Relaxed structures: P4mm BaTiO3(110) on F-43m InSb(110)

4 cells of BaTiO3(110) on 3 of InSb(110), with [001] along [1-1-2]; the film is strained by +0.5% and −1.0% in the plane and +1.0% along its normal. The learned potential PET-MAD placed the film on the substrate, for up to three pairs of terminations. DFT then relaxed up to 6 Å on each side of the interface, with the rest of the substrate held and the rest of the film rigid, and the same atoms of each slab alone.

The interface (28 Ba, 30 In, 84 O, 30 Sb and 28 Ti atoms), relaxed in r2SCAN+rVV10:
200
Lattice="4.6157 6.5275 0 -9.2313 6.5275 0 0 0 56" pbc="T T F"
Sb -4.616 5.098 6.857
Sb 0 5.098 6.857
Sb -4.616 11.625 6.857
In -2.311 3.734 7.674
In 2.305 3.734 7.674
In -2.311 10.262 7.674
In -4.609 6.472 9.358
In 0.006 6.472 9.358
In -4.609 13 9.358
Sb -6.917 8.11 9.452
Sb -2.302 8.11 9.452
Sb 2.314 8.11 9.452
In -2.308 3.264 11.727
In 2.308 3.264 11.727
Sb -4.616 4.896 11.727
Sb 0 4.896 11.727
In -2.308 9.791 11.727
Sb -4.616 11.423 11.727
In 0 0 14.034
Sb -2.308 1.632 14.034
In -4.616 6.527 14.034
In 0 6.527 14.034
Sb -6.924 8.159 14.034
Sb -2.308 8.159 14.034
In -2.308 3.264 16.342
In 2.308 3.264 16.342
Sb -4.616 4.896 16.342
Sb 0 4.896 16.342
In -2.308 9.791 16.342
Sb -4.616 11.423 16.342
In 0 0 18.65
Sb -2.308 1.632 18.65
In -4.616 6.527 18.65
In 0 6.527 18.65
Sb -6.924 8.159 18.65
Sb -2.308 8.159 18.65
In -2.308 3.264 20.958
In 2.308 3.264 20.958
Sb -4.616 4.896 20.958
Sb 0 4.896 20.958
In -2.308 9.791 20.958
Sb -4.616 11.423 20.958
In 0 0 23.266
Sb -2.308 1.632 23.266
In -4.616 6.527 23.266
In 0 6.527 23.266
Sb -6.924 8.159 23.266
Sb -2.308 8.159 23.266
Sb -0.034 4.593 25.313
In -6.803 9.798 25.562
In -2.193 9.814 25.554
Sb -4.519 11.454 25.614
In -2.475 3.186 25.655
Sb -4.605 5.044 25.679
In -0.032 6.67 27.053
In -4.558 7.132 27.685
In 0.011 0.238 27.786
Sb -2.016 8.353 27.942
Sb 2.16 8.104 28.008
Sb -7.01 8.569 28.06
O -4.735 12.419 29.73
O -4.486 7.064 29.855
O -0.098 4.234 29.963
O -2.278 10.684 30
Ba -4.626 9.819 30.676
Ba -6.924 6.562 30.966
Ba -2.295 3.295 31.108
Ti 0.932 3.419 31.099
O 2.345 4.937 31.128
Ba 0.039 6.597 31.052
O 0.05 1.7 31.158
Ti 3.585 6.415 31.23
O -2.274 8.113 31.234
Ti -1.301 9.994 31.246
O -4.502 4.774 31.26
Ti -3.533 6.665 31.32
O -2.173 5.656 32.443
O 2.315 7.383 32.38
O 0.066 8.894 32.524
O -6.768 8.976 32.465
O -4.561 12.227 32.522
O 0.067 4.071 32.625
O -4.564 7.341 32.612
O -2.246 10.641 32.67
Ba -0.01 1.666 33.947
O -2.291 3.241 33.93
Ba 2.303 4.916 33.946
Ti -1.148 5.011 33.942
O 0.033 6.495 33.941
O -6.882 6.594 33.933
Ti -5.911 8.211 33.895
Ti 1.13 8.278 33.901
Ba -4.604 4.93 34.002
Ba -2.293 8.197 33.995
O -4.538 9.851 33.97
Ti -3.531 11.4 34.007
O -2.247 5.704 35.309
O -6.874 9.004 35.315
O 0.052 8.967 35.322
O -4.543 12.246 35.342
O 0.037 4.082 35.41
O -4.545 7.348 35.42
O 2.378 7.324 35.377
O -2.265 10.636 35.412
O 0.07 1.643 36.773
Ba -2.325 3.302 36.785
Ti 1.058 3.337 36.79
O -4.546 4.906 36.773
O 2.378 4.906 36.773
Ba -6.941 6.566 36.785
Ti -3.557 6.601 36.79
Ba -0.018 6.566 36.785
Ti 3.366 6.601 36.79
O -2.238 8.17 36.773
Ba -4.633 9.83 36.785
Ti -1.249 9.864 36.79
O 0.075 4.069 38.163
O -2.24 5.705 38.219
O -4.541 7.332 38.163
O 2.383 7.332 38.163
O -6.856 8.969 38.219
O 0.068 8.969 38.219
O -2.233 10.596 38.163
O -4.548 12.232 38.219
Ba -0.018 1.67 39.624
O -2.238 3.275 39.612
Ba -4.633 4.934 39.624
Ba 2.29 4.934 39.624
Ti -1.249 4.969 39.629
O -6.853 6.538 39.612
O 0.07 6.538 39.612
Ti -5.865 8.233 39.629
Ba -2.325 8.198 39.624
Ti 1.058 8.233 39.629
O -4.546 9.802 39.612
Ti -3.557 11.496 39.629
O -2.233 5.7 41.002
O -6.848 8.964 41.002
O 0.075 8.964 41.002
O -4.541 12.228 41.002
O 0.068 4.073 41.058
O -4.548 7.337 41.058
O 2.375 7.337 41.058
O -2.24 10.6 41.058
O 0.07 1.643 42.451
Ba -2.325 3.302 42.463
Ti 1.058 3.337 42.468
O -4.546 4.906 42.451
O 2.378 4.906 42.451
Ba -6.941 6.566 42.463
Ti -3.557 6.601 42.468
Ba -0.018 6.566 42.463
Ti 3.366 6.601 42.468
O -2.238 8.17 42.451
Ba -4.633 9.83 42.463
Ti -1.249 9.864 42.468
O 0.075 4.069 43.841
O -4.541 7.332 43.841
O 2.383 7.332 43.841
O -2.233 10.596 43.841
O -2.24 5.705 43.897
O -6.856 8.969 43.897
O 0.068 8.969 43.897
O -4.548 12.232 43.897
Ba -0.007 1.653 45.256
O -2.246 3.302 45.31
Ba -4.623 4.917 45.256
Ti -1.278 4.926 45.324
Ba 2.301 4.917 45.256
O -6.862 6.566 45.31
O 0.062 6.566 45.31
Ti -5.894 8.19 45.324
Ba -2.315 8.18 45.256
Ti 1.03 8.19 45.324
O -4.554 9.83 45.31
Ti -3.586 11.453 45.324
O 0.072 4.076 46.62
O -4.544 7.34 46.62
O 2.38 7.34 46.62
O -2.236 10.603 46.62
O -2.173 5.663 46.775
O -6.789 8.927 46.775
O 0.135 8.927 46.775
O -4.481 12.19 46.775
Ti 0.979 3.412 48.034
Ti -3.637 6.676 48.034
Ti 3.287 6.676 48.034
Ti -1.329 9.94 48.034
O 0.132 1.587 48.111
O -4.484 4.851 48.111
O 2.44 4.851 48.111
O -2.176 8.115 48.111
Ba -2.299 3.285 48.267
Ba -6.914 6.548 48.267
Ba 0.009 6.548 48.267
Ba -4.606 9.812 48.267
O 0.006 4.116 49.291
O -4.61 7.38 49.291
O 2.314 7.38 49.291
O -2.302 10.644 49.291

The strained slab of P4mm BaTiO3(110) alone (28 Ba, 84 O and 28 Ti atoms), relaxed in r2SCAN+rVV10:
140
Lattice="4.6157 6.5275 0 -9.2313 6.5275 0 0 0 33.6" pbc="T T F"
O 0.082 3.541 7.14
O -4.534 6.804 7.14
O 2.39 6.804 7.14
O -2.226 10.068 7.14
Ba -2.21 2.7 8.18
Ba -6.825 5.964 8.18
Ba 0.098 5.964 8.18
Ba -4.517 9.228 8.18
O 0.217 1.007 8.312
O -4.399 4.27 8.312
O 2.525 4.27 8.312
O -2.091 7.534 8.312
Ti 1.066 2.829 8.383
Ti -3.55 6.093 8.383
Ti 3.374 6.092 8.382
Ti -1.242 9.357 8.383
O -2.08 5.078 9.64
O -6.696 8.342 9.64
O 0.228 8.342 9.64
O -4.388 11.606 9.64
O 0.168 3.489 9.806
O -4.448 6.753 9.806
O 2.476 6.753 9.806
O -2.14 10.016 9.806
O -2.159 2.72 11.11
Ti -1.189 4.346 11.106
O -6.775 5.984 11.11
O 0.149 5.984 11.11
Ti -5.804 7.61 11.106
Ti 1.119 7.61 11.106
O -4.467 9.248 11.11
Ti -3.496 10.874 11.106
Ba 0.08 1.069 11.159
Ba -4.535 4.333 11.159
Ba 2.388 4.333 11.159
Ba -2.228 7.597 11.159
O -2.172 5.141 12.493
O -6.787 8.405 12.493
O 0.136 8.405 12.493
O -4.479 11.669 12.493
O 0.137 3.507 12.596
O -4.479 6.771 12.596
O 2.445 6.771 12.596
O -2.171 10.035 12.596
O 0.142 1.064 13.957
Ba -2.253 2.724 13.968
Ti 1.131 2.759 13.973
O -4.473 4.328 13.957
O 2.45 4.328 13.957
Ba -6.869 5.987 13.968
Ti -3.485 6.022 13.973
Ba 0.055 5.988 13.968
Ti 3.439 6.022 13.973
O -2.165 7.592 13.957
Ba -4.561 9.251 13.968
Ti -1.177 9.286 13.973
O 0.147 3.49 15.347
O -4.468 6.754 15.347
O 2.455 6.754 15.347
O -2.16 10.018 15.347
O -2.168 5.126 15.402
O -6.784 8.39 15.402
O 0.14 8.39 15.402
O -4.476 11.654 15.402
Ba 0.055 1.092 16.807
O -2.165 2.696 16.796
Ba -4.561 4.356 16.807
Ti -1.177 4.391 16.812
Ba 2.363 4.356 16.807
O -6.781 5.96 16.796
O 0.142 5.96 16.796
Ba -2.253 7.619 16.807
Ti -5.793 7.654 16.812
Ti 1.131 7.654 16.812
O -4.473 9.224 16.796
Ti -3.485 10.918 16.812
O 0.14 3.495 18.241
O -2.16 5.122 18.186
O -4.476 6.758 18.241
O 2.448 6.758 18.241
O -6.776 8.386 18.186
O 0.147 8.386 18.186
O -2.168 10.022 18.241
O -4.468 11.65 18.186
O 0.142 1.064 19.635
Ba -2.253 2.724 19.646
O -4.473 4.328 19.635
O 2.45 4.328 19.635
Ba -6.869 5.987 19.646
Ba 0.055 5.988 19.646
O -2.165 7.592 19.635
Ba -4.561 9.251 19.646
Ti 1.131 2.759 19.651
Ti -3.485 6.022 19.651
Ti 3.439 6.022 19.651
Ti -1.177 9.286 19.651
O 0.147 3.49 21.025
O -4.468 6.754 21.025
O 2.455 6.754 21.025
O -2.16 10.018 21.025
O -2.168 5.126 21.08
O -6.784 8.39 21.08
O 0.14 8.39 21.08
O -4.476 11.654 21.08
Ba 0.065 1.075 22.439
Ba -4.55 4.338 22.439
Ba 2.373 4.338 22.439
Ba -2.243 7.602 22.439
O -2.174 2.724 22.494
Ti -1.205 4.348 22.508
O -6.789 5.988 22.494
O 0.134 5.988 22.494
Ti -5.821 7.611 22.508
Ti 1.102 7.611 22.508
O -4.481 9.252 22.494
Ti -3.513 10.875 22.508
O 0.144 3.498 23.804
O -4.471 6.761 23.804
O 2.452 6.761 23.804
O -2.164 10.025 23.804
O -2.101 5.085 23.958
O -6.716 8.348 23.958
O 0.207 8.348 23.958
O -4.409 11.612 23.958
Ti 1.051 2.834 25.218
Ti -3.565 6.098 25.218
Ti 3.359 6.098 25.218
Ti -1.257 9.361 25.218
O 0.204 1.009 25.295
O -4.411 4.273 25.295
O 2.512 4.273 25.295
O -2.104 7.536 25.295
Ba -2.226 2.706 25.451
Ba -6.842 5.97 25.451
Ba 0.082 5.97 25.451
Ba -4.534 9.234 25.451
O 0.078 3.538 26.475
O -4.538 6.801 26.475
O 2.386 6.802 26.475
O -2.23 10.065 26.475
